Relaxed structures: Au3Mo on amorphous Al2O3

The learned potential PET-MAD made the oxide and the electrode by melting and quenching. DFT then relaxed the atoms toward forces of 0.1 eV/Å.

A periodic stack of oxide and electrode (Al58Au55Mo18O87), relaxed in r2SCAN:
218
Lattice="10.5 0 0 0 10.5 0 0 0 27.6348" pbc="T T T"
Al 10.334 3.457 0.314
O 2.372 6.042 0.423
O 7.361 5.791 0.577
Al 0.725 6.47 0.564
O 1.629 3.345 0.968
O 4.726 1.798 1.067
O 9.543 2.008 1.107
O 4.57 4.701 1.098
O 10.289 5.069 1.202
O 2.958 9.69 1.232
O 7.136 0.312 1.305
O 6.979 3.296 1.26
Al 5.354 10.485 1.346
Al 10.417 0.471 1.474
Al 7.727 9.114 1.643
Al 7.867 1.848 1.668
O 0.736 7.839 1.742
O 5.95 8.715 1.821
Al 5.312 3.263 1.893
Al 3.272 5.65 1.852
O 1.337 1.149 2.186
Al 7.431 6 2.339
Al 2.29 8.463 2.299
O 9.409 9.725 2.26
O 8.257 7.563 2.515
O 3.546 7.281 2.569
Al 1.804 2.983 2.699
Al 2.911 0.474 2.752
Al 10.027 4.829 2.948
O 4.678 0.13 3.04
Al 9.897 8.022 3.014
Al 5.186 7.759 3.115
O 2.585 4.746 3.223
O 8.311 4.705 3.168
O 5.944 6.167 3.26
O 7.901 1.94 3.385
O 3.089 2.105 3.534
O 0.287 3.38 3.567
O 5.761 3.533 3.576
O 10.404 6.334 3.627
O 2.06 9.607 3.643
Al 7.559 3.505 4.282
O 5.251 8.632 4.64
Al 5.335 4.904 4.683
O 10.342 8.46 4.711
Al 5.361 10.409 4.692
O 10.167 0.708 4.797
Al 8.402 1.053 4.842
Al 2.791 5.252 5.022
Al 0.843 9.868 4.981
Al 0.055 2.461 5.129
O 6.976 0.215 5.204
O 4.244 6.288 5.194
Al 3.249 2.298 5.301
Al 0.024 6.756 5.343
O 8.824 2.751 5.461
O 3.924 3.912 5.484
O 6.854 4.608 5.545
O 4.111 0.763 5.717
O 1.609 2.529 5.821
O 1.506 6.032 5.816
Al 5 7.644 6.12
O 9.099 6.301 6.173
O 1.711 9.894 6.427
Al 7.557 5.746 6.719
O 6.381 6.976 6.88
Al 3.298 10.19 6.976
O 4.269 8.792 7.192
Au 9.184 8.341 7.562
Au 7.718 0.068 8.196
Au 2.462 6.136 8.287
Au 3.886 3.718 8.408
Au 1.023 3.827 8.542
Au 0.087 10.47 8.624
Au 2.606 1.26 8.826
Au 9.276 2.356 8.786
Au 7.09 4.045 8.752
Au 9.278 5.657 8.954
Au 5.654 1.687 9.137
Au 5.817 8.693 9.184
Au 5.147 5.976 9.395
Au 0.672 7.757 9.496
Au 8.434 8.36 10.156
Au 7.746 0.85 10.846
Mo 2.749 4.956 10.781
Au 3.38 7.702 10.774
Au 4.413 10.4 10.848
Au 1.647 10.099 10.912
Au 1.089 2.493 10.994
Mo 3.863 2.73 11.079
Mo 7.415 5.622 11.147
Mo 6.284 3.269 11.504
Au 0.132 5.569 11.474
Au 9.058 3.275 11.573
Mo 6.174 7.449 11.654
Au 0.011 8.286 12.148
Mo 4.75 5.288 12.228
Au 10.229 0.723 12.658
Au 8.017 9.415 12.746
Mo 2.753 1.42 13.073
Mo 5.681 0.237 13.173
Mo 2.228 3.875 13.217
Au 2.246 6.594 13.181
Au 3.014 9.203 13.193
Mo 7.628 1.787 13.506
Au 8.403 6.812 13.461
Mo 4.883 2.557 13.787
Au 6.881 4.546 13.944
Au 10.079 4.614 13.969
Au 4.85 7.451 14.235
Au 0.112 8.037 14.828
Mo 4.024 4.924 14.944
Au 0.731 2.315 14.98
Au 9.293 0.055 15.237
Au 7.025 8.806 15.229
Mo 4.433 0.035 15.27
Au 1.669 10.249 15.464
Mo 6.697 1.094 15.702
Mo 1.722 5.43 15.683
Au 8.581 3.197 15.825
Mo 3.46 2.426 15.919
Mo 2.54 7.59 15.988
Au 9.232 6.029 16.119
Au 6.4 6.136 16.235
Mo 5.758 3.375 16.436
Au 5.191 8.525 17.294
Au 10.477 8.693 17.471
Au 1.294 3.419 17.586
Au 10.141 1.098 17.743
Au 3.927 5.935 17.725
Au 7.769 9.896 17.859
Au 5.107 0.761 17.984
Au 2.383 0.822 18.119
Au 0.954 6.192 18.249
Au 7.615 2.131 18.286
Au 8.046 7.207 18.302
Au 9.339 4.441 18.468
Au 4.048 3.331 18.551
Au 2.77 8.452 18.574
Au 6.517 4.695 18.729
Au 0.588 9.912 19.75
O 2.874 3.769 20.447
O 3.966 8.662 20.73
Al 8.977 4.358 20.946
O 7.331 5.018 20.993
O 7.071 10.143 21.059
O 9.707 8.29 21.218
Al 1.968 2.592 21.319
O 8.573 2.58 21.281
Al 2.765 5.304 21.253
Al 5.483 9.25 21.34
O 0.414 3.468 21.426
O 1.872 6.877 21.401
O 6.516 7.724 21.387
Al 8.058 8.676 21.518
O 0.979 1.06 21.645
Al 6.135 6.011 21.707
Al 7.467 1.26 21.778
O 4.395 5.692 21.795
O 9.863 5.552 22.115
Al 0.191 7.133 22.055
Al 3.119 8.055 22.137
Al 10.008 1.978 22.191
O 6.086 1.859 22.539
O 3.067 1.868 22.638
O 8.932 0.612 22.746
O 2.205 4.762 22.945
O 2.041 9.239 22.886
O 4.897 9.834 22.861
Al 1.996 0.484 22.984
Al 0.443 4.447 23.108
O 8.025 8.606 23.325
Al 4.652 2.193 23.396
O 6.519 5.953 23.51
O 3.64 7.244 23.636
O 10.462 2.818 23.699
Al 3.727 5.393 23.69
O 4.844 3.909 23.833
O 0.415 7.413 23.881
Al 8.729 10.062 24.144
Al 6.995 7.502 24.212
Al 6.449 4.403 24.43
Al 5.519 10.135 24.436
O 7.828 3.295 24.484
Al 1.286 8.91 24.521
O 1.213 0.277 24.559
O 7.184 0.138 24.802
O 10.252 5.005 24.753
O 4.717 1.188 24.916
O 5.662 8.408 24.958
Al 9.641 3.343 25.214
Al 9.855 6.644 25.163
O 9.863 9.209 25.213
Al 7.593 1.743 25.366
Al 4.098 7.479 25.44
O 9.306 1.396 25.539
O 3.619 5.71 25.455
O 8.047 6.903 25.519
O 2.707 8.729 25.829
Al 0.498 0.951 26.061
O 6.17 4.76 26.149
O 0.677 2.823 26.379
O 3.877 3.26 26.623
O 6.615 2.259 26.668
O 2.267 0.973 26.836
Al 4.928 1.729 26.754
O 10.437 7.218 26.792
O 8.96 3.859 26.851
Al 4.495 5.093 26.872
Al 9.621 8.838 26.918
O 5.144 6.965 26.95
Al 2.324 2.711 27.131
Al 6.947 7.085 27.065
Al 3.113 9.955 27.117
O 4.83 10.393 27.172
Al 7.293 4.085 27.351
O 0.033 10.269 27.457
O 8.011 8.525 27.579

A periodic stack of oxide and electrode (Al58Au55Mo18O87), relaxed in r2SCAN:
218
Lattice="10.5 0 0 0 10.5 0 0 0 28.2473" pbc="T T T"
O 6.159 3.869 0.215
O 8.99 4.798 0.249
Al 2.815 6.184 0.156
Al 0.242 0.783 0.37
O 6.44 6.354 0.373
Al 5.695 2.172 0.474
O 2.772 4.465 0.465
O 3.922 1.741 0.621
O 1.642 10.156 0.788
Al 3.467 10.489 0.778
O 0.97 6.408 0.898
Al 2.612 2.887 0.978
Al 1.069 8.234 0.978
Al 7.395 5.028 1.11
Al 5.611 7.884 1.093
O 9.716 8.578 1.224
Al 10.091 5.551 1.427
O 4.02 6.932 1.452
O 4.863 9.718 1.575
O 10.073 1.444 1.862
O 6.149 1.716 2.104
O 8.7 6.405 2.204
O 7.978 10.047 2.469
O 0.161 4.397 2.61
O 6.555 7.941 2.557
O 1.881 8.143 2.604
Al 8.402 8.268 2.644
Al 6.219 10.47 2.617
O 2.196 2.6 2.68
O 7.301 4.385 2.727
Al 0.418 2.676 2.849
Al 3.206 6.891 3.064
Al 9.123 0.71 3.314
Al 6.541 2.962 3.496
O 2.592 5.309 3.625
Al 7.987 5.784 3.797
O 7.772 1.72 3.99
O 4.79 3.244 4.016
Al 0.976 8.673 4.001
Al 2.97 3.501 4.123
O 10.092 9.768 4.112
O 10.29 1.85 4.233
Al 0.738 5.254 4.215
O 5.806 9.875 4.21
Al 6.01 7.951 4.323
O 4.142 7.678 4.402
O 8.269 7.664 4.355
O 6.318 6.135 4.535
O 9.411 5.16 4.679
O 0.797 7.038 4.712
O 2.109 9.558 5
O 1.326 3.745 5.059
O 6.968 3.615 5.33
O 3.274 2.073 5.545
Al 7.828 2.021 5.8
Al 0.303 2.462 5.787
Al 4.936 2.788 5.828
Al 3.311 8.443 5.79
Al 2.63 0.502 5.974
Al 6.286 5.136 5.987
Al 10.01 10.148 5.969
Al 5.837 10.192 5.965
O 6.524 8.507 6.128
O 8.523 0.438 6.192
O 6.064 1.437 6.219
Al 8.136 7.732 6.166
O 0.881 0.851 6.414
Al 9.205 4.865 6.428
O 4.086 9.95 6.393
O 9.287 3.074 6.486
O 4.866 4.366 6.63
Al 0.683 7.168 6.556
O 9.815 8.431 6.552
O 7.787 5.976 6.67
O 2.316 7.605 6.903
O 0.067 5.67 7.092
Au 4.37 4.779 9.087
Au 3.659 1.997 9.225
Au 6.533 2.889 9.344
Au 5.108 7.663 9.251
Au 2.961 9.792 9.345
Au 5.722 10.438 9.348
Au 7.799 8.405 9.415
Au 0.726 1.468 9.479
Au 1.435 4.211 9.506
Au 2.235 6.942 9.497
Au 8.402 0.672 9.555
Au 9.217 3.545 9.611
Au 7.15 5.627 9.628
Au 0.146 9.135 9.596
Au 9.968 6.4 9.832
Au 4.196 6.251 11.471
Au 5.442 1.692 11.607
Au 3.441 3.623 11.579
Au 2.474 0.966 11.72
Au 2.148 8.594 11.76
Au 10.029 0.225 11.887
Au 5.309 8.695 11.95
Au 8.761 8.063 12.005
Au 8.03 2.501 12.132
Mo 0.405 3.004 12.073
Au 8.772 5.243 12.117
Mo 1.362 5.286 12.404
Mo 7.336 10.361 12.663
Au 6.068 5.868 13.463
Au 4.364 0.272 13.74
Au 0.474 7.592 13.69
Mo 3.455 5.289 13.95
Mo 2.179 2.821 13.95
Au 5.076 3.006 14.03
Mo 9.816 1.978 14.14
Au 1.366 10.392 14.063
Au 3.306 8.11 14.198
Mo 8.934 9.669 14.305
Mo 10.453 4.644 14.36
Mo 6.244 8.438 14.542
Au 7.739 4.016 14.553
Au 8.583 6.765 14.76
Mo 6.998 0.852 14.927
Mo 1.786 6.089 15.594
Au 3.064 1.284 16.103
Mo 0.921 3.106 16.054
Mo 3.373 4.138 16.128
Mo 5.046 9.74 16.186
Mo 6.36 6.264 16.299
Au 10.432 0.338 16.414
Mo 4.237 6.924 16.534
Mo 7.772 9.011 16.498
Au 8.65 2.447 16.63
Au 5.917 3.091 16.635
Au 10.364 8.025 16.579
Au 2.362 9.064 16.692
Au 9.899 5.17 17.133
Mo 6.622 0.469 17.591
Au 1.937 5.153 18.371
Au 4.817 5.037 18.484
Au 5.953 8.269 18.483
Au 7.599 4.63 18.598
Au 3.218 2.597 18.678
Au 8.486 7.171 18.652
Au 3.973 10.468 18.725
Au 0.555 2.653 18.761
Au 8.921 9.894 18.923
Au 1.139 10.367 18.873
Au 3.41 7.485 19.08
Au 8.454 2.099 19.343
Au 0.643 7.42 19.335
Au 5.769 2.562 19.494
Au 6.485 0.017 20.287
O 3.47 8.682 21.128
O 0.2 2.648 21.238
O 6.471 7.025 21.333
O 1.86 5.177 21.595
O 0.564 9.96 21.603
O 5.874 3.565 21.731
Al 0.622 6.511 21.82
Al 4.853 7.821 21.794
Al 10.398 1.101 21.904
Al 5.995 5.29 21.932
O 9.525 7.427 22.038
Al 2.091 9.219 22.047
O 8.835 0.349 22.127
O 4.413 6.063 22.168
Al 0.893 3.824 22.275
Al 7.82 7.153 22.48
Al 9.488 9.216 22.569
Al 3.252 4.863 22.805
O 1.655 7.637 22.77
O 6.643 0.888 22.982
O 5.172 9.023 23.067
Al 5.764 2.455 23.202
O 2.298 3.306 23.163
O 10.488 5.105 23.18
O 7.23 5.648 23.237
O 7.84 8.677 23.318
O 2.394 10.267 23.469
Al 8.332 1.396 23.644
O 10.277 1.538 23.694
O 4.581 3.885 23.882
Al 6.675 9.859 23.931
O 4.405 1.33 23.993
O 7.4 2.978 24.04
O 10.315 9.407 24.119
Al 4.088 9.985 24.157
Al 3.213 2.507 24.446
O 2.975 5.744 24.391
Al 2.215 7.291 24.39
Al 0.941 0.328 24.54
Al 7.346 4.615 24.674
Al 10.46 5.409 24.9
O 7.995 0.368 25.101
O 3.219 8.523 25.125
O 0.667 7 25.236
O 1.839 1.655 25.343
O 5.56 9.813 25.336
Al 4.169 4.901 25.434
O 8.801 5.17 25.519
Al 10.316 8.543 25.637
O 6.002 4.949 25.813
O 3.3 3.461 26.023
O 0.522 4.269 26.213
O 1.047 9.777 26.177
Al 1.685 2.959 26.53
Al 8.093 1.108 26.691
O 8.732 2.644 26.748
O 9.094 8.119 26.715
Al 2.59 9.072 26.666
Al 9.35 4.17 26.898
O 4.042 5.92 27.016
Al 5.682 10.001 27.043
O 3.924 9.974 27.387
O 6.416 1.086 27.474
Al 5.604 5.295 27.504
O 9.222 0.189 27.786
O 2.236 7.865 27.845
O 1.273 2.22 28.118
O 6.714 8.933 28.085
Al 8.596 9.009 28.07

A periodic stack of oxide and electrode (Al58Au55Mo18O87), relaxed in r2SCAN:
218
Lattice="10.5 0 0 0 10.5 0 0 0 28.0937" pbc="T T T"
O 3.917 5.931 0.033
O 4.562 2.983 0.083
O 5.919 0.464 0.225
O 6.742 4.656 0.239
O 10.127 7.952 0.201
Al 5.772 9.254 0.403
Al 5.06 4.666 0.513
O 0.344 2.247 0.671
O 7.469 8.735 0.838
Al 0.557 4.008 0.853
Al 2.393 5.91 0.957
Al 5.693 1.905 1.082
O 0.455 10.14 1.198
O 4.324 9.004 1.335
Al 7.864 4.178 1.452
O 7.382 2.419 1.688
O 2.166 4.251 1.657
O 9.627 4.54 1.764
O 1.64 7.168 1.932
Al 0.264 8.425 1.924
Al 0.801 1.154 2.04
O 4.745 4.689 2.308
O 4.72 2.051 2.578
O 9.236 7.54 2.616
Al 7.641 8.354 2.638
Al 3.332 3.401 2.722
O 6.058 7.495 2.712
O 2.302 1.632 2.787
O 7.547 5.267 2.794
Al 8.109 1.298 2.861
Al 4.535 8.404 2.925
O 9.883 1.264 3.065
O 7.509 10.132 3.122
Al 5.897 5.768 3.156
Al 9.337 5.798 3.228
Al 3.77 0.899 3.526
O 3.669 7.053 3.667
Al 1.847 7.169 3.741
O 0.902 8.769 3.708
O 0.498 5.967 4.036
O 4.346 9.802 4.033
O 2.81 3.952 4.367
O 7.947 1.891 4.504
O 7.585 8.163 4.715
Al 9.893 1.407 4.864
O 5.901 5.821 4.909
Al 7.587 9.884 4.937
O 8.748 5.531 5.004
O 3.775 1.601 5.115
O 10.368 3.078 5.072
Al 0.218 9.373 5.28
O 9.208 10.328 5.361
O 1.004 0.522 5.467
Al 1.379 3.857 5.521
Al 7.426 6.643 5.526
Al 3.954 6.723 5.521
O 2.184 6.96 5.575
Al 3.875 3.322 5.751
Al 0.497 6.533 5.827
O 6.352 0.248 5.903
Al 4.725 9.776 5.94
Al 6.981 2.036 5.973
O 5.662 3.208 6.04
Al 9.26 4.159 6.052
O 4.897 8.057 6.11
Al 2.463 1.091 6.321
O 10.289 8.016 6.265
O 4.061 5.107 6.399
O 2.334 2.862 6.645
Al 5.831 4.907 6.623
O 0.352 4.95 6.567
O 8.226 2.987 6.828
O 3.453 10.347 6.976
O 7.191 5.902 7.085
Au 0.868 0.319 8.698
Au 9.72 2.528 9.03
Au 4.569 4.308 8.989
Au 4.821 7.096 9.035
Au 2.162 6.146 9.139
Au 4.763 1.488 9.23
Au 7.623 7.187 9.192
Au 10.398 8.006 9.191
Au 6.099 9.597 9.153
Au 10.036 5.255 9.314
Au 2.582 8.875 9.569
Au 7.322 4.122 9.654
Au 8.786 10.234 9.807
Au 2.423 2.839 10.017
Mo 0.385 1.237 11.179
Mo 5.667 5.599 11.319
Au 8.219 2.169 11.422
Au 3.135 0.375 11.492
Mo 4.99 3.253 11.489
Mo 3.283 5.32 11.486
Au 6.012 0.468 11.571
Mo 0.34 3.765 11.648
Au 8.533 5.917 11.591
Au 4.439 8.19 11.585
Au 7.355 8.503 11.585
Mo 0.562 9.299 11.706
Au 0.758 6.488 11.869
Mo 9.115 10.364 12.798
Mo 2.372 2.927 12.944
Au 7.123 3.97 13.219
Mo 10.114 2.298 13.535
Mo 1.336 0.276 13.649
Mo 3.74 6.545 13.682
Au 9.165 7.752 13.69
Au 4.771 1.53 13.789
Au 6.548 6.668 13.762
Mo 4.552 4.306 13.888
Au 9.514 4.941 14.037
Mo 1.722 4.976 13.989
Au 3.79 9.458 13.961
Au 1.4 7.998 14.066
Au 6.633 9.518 14.07
Mo 7.683 1.586 14.265
Mo 9.529 10.367 15.422
Mo 1.017 1.941 15.689
Au 5.988 3.147 16.032
Mo 8.916 2.434 16.122
Mo 1.366 9.939 16.073
Au 3.776 0.989 16.236
Au 3.102 3.787 16.173
Au 5.269 5.986 16.206
Au 2.508 6.703 16.27
Au 10.196 7.481 16.32
Au 7.497 8.02 16.293
Au 0.325 4.598 16.439
Au 8.028 5.247 16.379
Au 4.764 8.795 16.404
Au 6.891 0.348 16.554
Au 10.051 1.238 18.408
Au 2.301 0.564 18.571
Au 4.516 2.747 18.627
Au 3.06 8.289 18.624
Au 7.314 2.082 18.728
Au 1.724 3.341 18.674
Au 3.837 5.49 18.719
Au 0.992 6.204 18.72
Au 0.277 9.026 18.651
Au 9.418 4.045 18.831
Au 5.945 7.556 18.78
Au 5.197 10.434 18.777
Au 6.612 4.808 18.918
Au 8.026 9.68 18.916
Au 8.766 6.955 19.11
O 3.345 8.201 21.089
O 5.144 0.236 21.196
O 8.888 3.617 21.293
O 1.681 5.536 21.262
Al 2.034 7.176 21.544
Al 7.4 4.338 21.611
O 0.447 8.075 21.668
O 5.89 3.26 21.782
Al 3.945 9.65 21.837
O 2.382 0.118 21.885
O 0.822 2.74 21.865
O 7.515 6.171 21.859
Al 8.928 7.385 21.897
O 10.076 0.516 22.055
Al 6.052 1.446 22.055
Al 0.802 9.777 22.09
Al 9.587 2.325 22.214
O 3.18 3.192 22.303
Al 1.648 4.222 22.304
O 8.149 8.854 22.304
O 7.77 1.37 22.384
Al 2.139 1.739 22.507
Al 4.633 4.036 22.751
O 4.757 5.823 22.829
Al 8.582 10.389 22.838
Al 6.489 6.088 23.295
O 2.308 7.159 23.352
O 4.341 9.083 23.512
O 7.155 4.466 23.619
O 9.589 6.876 23.555
O 5.298 1.19 23.664
O 0.758 9.393 23.842
Al 4.048 7.266 23.871
Al 0.713 7.641 23.942
O 9.704 2.979 23.954
O 1.642 4.371 24.126
O 1.559 1.459 24.161
O 6.024 7.256 24.474
O 9.037 0.138 24.556
O 4.577 3.798 24.567
Al 8.287 3.675 24.761
Al 0.337 0.262 24.936
Al 4.75 10.286 24.89
Al 5.507 2.344 24.986
Al 0.829 2.91 24.989
Al 3.073 4.606 25.218
Al 9.219 6.547 25.291
O 7.249 2.297 25.482
O 3.638 6.316 25.452
O 6.508 9.966 25.486
O 0.398 7.052 25.62
Al 7.91 0.605 25.833
O 8.84 4.962 25.765
Al 6.626 8.217 25.776
O 4.44 1.332 25.931
O 3.747 9.211 26
O 0.03 1.784 26.118
O 8.296 7.856 26.199
O 2.395 3.365 26.298
O 0.789 9.901 26.448
Al 3.934 7.371 26.903
Al 3.373 2.094 27.107
Al 2.422 9.67 27.067
O 5.607 7.962 27.193
O 8.854 0.067 27.29
Al 0.769 7.114 27.296
O 2.329 7.9 27.549
Al 0.183 0.755 27.586
Al 8.736 8.82 27.708
O 2.434 0.789 27.766
O 1.013 5.478 27.945

A periodic stack of oxide and electrode (Al58Au55Mo18O87), relaxed in r2SCAN:
218
Lattice="10.5 0 0 0 10.5 0 0 0 28.8281" pbc="T T T"
Al 4.019 1.534 0.21
O 5.36 0.244 0.449
O 4.96 3.034 0.371
Al 9.54 5.648 0.357
O 5.933 7.854 0.386
O 7.655 1.921 0.455
Al 2.342 5.782 0.522
O 9.076 3.95 0.634
Al 4.691 9.118 0.625
Al 7.116 0.285 0.695
Al 10.025 9.914 0.663
O 8.405 6.753 0.893
Al 6.646 3.41 1.015
O 0.653 5.501 0.996
O 10.189 1.122 1.056
O 2.631 7.409 1.167
O 1.401 9.673 1.241
Al 1.549 0.966 1.519
Al 6.848 6.74 1.54
Al 9.16 2.482 1.617
O 5.986 5.16 1.663
O 3.211 1.653 2.029
O 2.77 4.861 2.09
O 9.633 9.029 2.102
O 4.214 9.303 2.313
O 7.038 10.109 2.406
O 0.259 3.011 2.593
Al 1 4.657 2.583
Al 4.457 5.131 2.639
O 7.6 2.87 2.651
Al 3.135 7.955 2.769
O 7.127 7.516 3.131
O 4.414 6.799 3.239
Al 8.225 8.95 3.157
O 1.062 0.526 3.302
Al 0.453 9.348 3.298
Al 5.455 10.119 3.377
Al 3.855 2.413 3.511
O 5.285 1.339 3.762
O 4.767 3.921 3.844
O 1.781 8.269 3.845
Al 0.887 2.102 4.008
O 0.305 5.319 3.973
Al 6.932 2.081 4.111
Al 5.757 7.397 4.303
O 2.386 2.959 4.433
O 9.494 9.008 4.436
O 5.476 9.027 4.685
O 7.907 0.818 4.788
O 6.061 6.025 5.321
O 10.452 1.869 5.401
O 6.777 3.17 5.481
O 2.578 6.12 5.506
Al 10.426 5.458 5.639
Al 1.808 7.663 5.62
Al 2.568 4.397 5.769
Al 5.458 4.362 5.751
Al 9.061 0.945 6.037
O 0.132 7.165 6.096
Al 9.409 8.454 6.122
O 8.793 5.052 6.183
O 4.012 3.918 6.528
O 0.924 4.196 6.515
Al 7.389 6.159 6.537
O 7.888 7.777 6.515
O 1.959 9.135 6.514
Al 7.862 3.629 6.821
O 9.791 10.037 6.859
Al 0.318 2.614 7.014
O 9.005 2.377 7.243
O 6.623 4.779 7.385
Al 1.025 10.179 7.526
O 1.242 1.383 7.744
Au 6.27 1.353 8.335
Au 7.008 9.261 8.906
Au 4.262 10.026 9.067
Au 0.831 8.533 9.442
Au 3.865 4.811 9.471
Au 1.209 5.784 9.508
Au 6.073 6.788 9.615
Au 8.854 7.158 9.66
Au 3.449 7.533 9.668
Au 6.736 3.776 9.804
Au 4.193 2.158 9.996
Au 1.568 3.096 9.963
Au 9.44 4.368 10.282
Au 2.049 0.252 10.634
Au 7.48 0.885 10.688
Au 10.021 1.84 11.304
Au 7.441 8.69 11.679
Mo 10.146 9.59 11.699
Au 4.717 10.422 11.766
Au 7.296 5.767 11.882
Au 0.035 6.787 11.859
Au 4.975 4.144 12.035
Au 2.841 5.923 12.056
Mo 7.734 3.044 12.428
Au 4.863 7.759 12.363
Au 3.067 2.218 12.731
Au 0.953 4.019 12.681
Mo 2.094 8.639 12.888
Mo 1.023 0.362 13.307
Mo 8.422 0.37 13.25
Mo 5.927 1.897 13.294
Au 9.118 5.336 13.938
Mo 9.673 8.507 13.907
Mo 6.376 9.944 13.972
Au 6.979 7.204 14.236
Au 9.69 2.621 14.276
Mo 1.225 6.33 14.328
Mo 3.167 4.382 14.541
Au 6.138 4.497 14.535
Au 3.62 10.496 14.469
Au 3.828 7.147 14.868
Mo 1.488 8.92 15.13
Mo 1.928 2.364 15.396
Au 10.009 0.311 15.688
Au 7.363 1.729 15.66
Mo 4.633 2.44 15.694
Mo 0.503 4.479 15.882
Au 7.935 9.037 16.16
Au 10.135 7.262 16.436
Au 7.916 5.588 16.512
Au 5.416 10.19 16.593
Au 5.741 7.298 16.819
Mo 2.174 6.05 16.9
Mo 5.678 3.994 17.237
Mo 2.822 3.773 17.319
Au 3.215 8.666 17.309
Au 3.151 1.021 17.684
Au 8.548 3.261 17.719
Au 0.589 2.145 17.832
Au 0.768 9.795 17.975
Au 8.754 0.556 18.224
Mo 5.942 1.851 18.184
Au 0.012 5.138 18.471
Au 4.207 5.719 18.807
Au 9.116 8.188 18.818
Au 6.658 9.413 19.131
Au 1.647 7.346 19.26
Au 6.847 6.664 19.361
Au 4.137 3.078 19.777
Au 6.849 3.97 19.862
Au 4.329 8.167 19.909
Au 4.415 0.374 20.064
Au 7.248 1.301 20.485
O 9.336 5.523 20.5
Al 9.991 6.979 21.321
O 0.729 8.209 21.384
Al 10.03 4.396 21.621
O 0.439 2.884 21.769
O 3.526 3.778 21.931
O 8.819 0.59 22.299
O 0.522 5.674 22.305
O 8.646 7.796 22.258
O 6.438 5.798 22.417
Al 2.161 2.768 22.487
Al 4.839 4.832 22.585
Al 9.617 2.061 22.703
O 8.703 3.699 22.66
O 2.185 1.087 22.772
Al 1.412 8.641 22.891
Al 8.94 9.471 22.934
O 3.674 6.066 23.17
Al 7.176 7.29 23.31
O 3.035 9.16 23.275
Al 7.398 4.642 23.395
Al 1.924 5.588 23.377
O 0.08 9.495 23.696
O 5.878 3.783 23.754
O 1.798 3.862 23.943
Al 3.225 0.422 23.977
Al 3.785 7.691 24.048
O 5.576 7.859 23.952
O 1.667 7.223 24.104
O 7.663 9.11 24.104
O 9.959 2.115 24.432
O 3.8 2.152 24.524
O 7.98 6.009 24.467
Al 6.11 9.306 24.873
O 4.665 10.297 24.856
Al 5.483 2.546 25.049
O 7.007 1.712 25.337
Al 0.223 3.463 25.435
Al 3.041 3.641 25.395
O 0.041 5.278 25.38
Al 0.327 9.602 25.422
Al 8.702 1.513 25.629
O 2.72 5.442 25.688
Al 1.236 6.604 25.833
O 3.584 7.977 25.829
O 1.867 10.469 25.764
Al 9.067 6.381 25.904
O 10.333 7.848 25.87
O 9.36 10.39 26.097
O 1.684 2.838 26.29
O 4.672 3.62 26.268
O 9.331 2.868 26.613
Al 4.117 9.69 26.557
O 5.869 9.098 26.66
O 8.01 7.63 26.81
Al 3.606 6.467 26.888
Al 2.25 1.3 26.958
O 5.389 6.212 27.032
O 3.969 0.94 27.17
Al 9.048 8.992 27.246
Al 6.369 7.585 27.447
O 9.21 5.44 27.45
O 1.852 6.947 27.595
Al 8.497 3.828 27.779
Al 5.113 4.397 27.807
O 6.845 4.164 28.119
O 0.162 9.022 28.076
O 3.465 9.075 28.184
O 3.575 5.216 28.28
O 2.146 1.449 28.703
Al 1.828 8.49 28.717
O 8.33 9.824 28.664
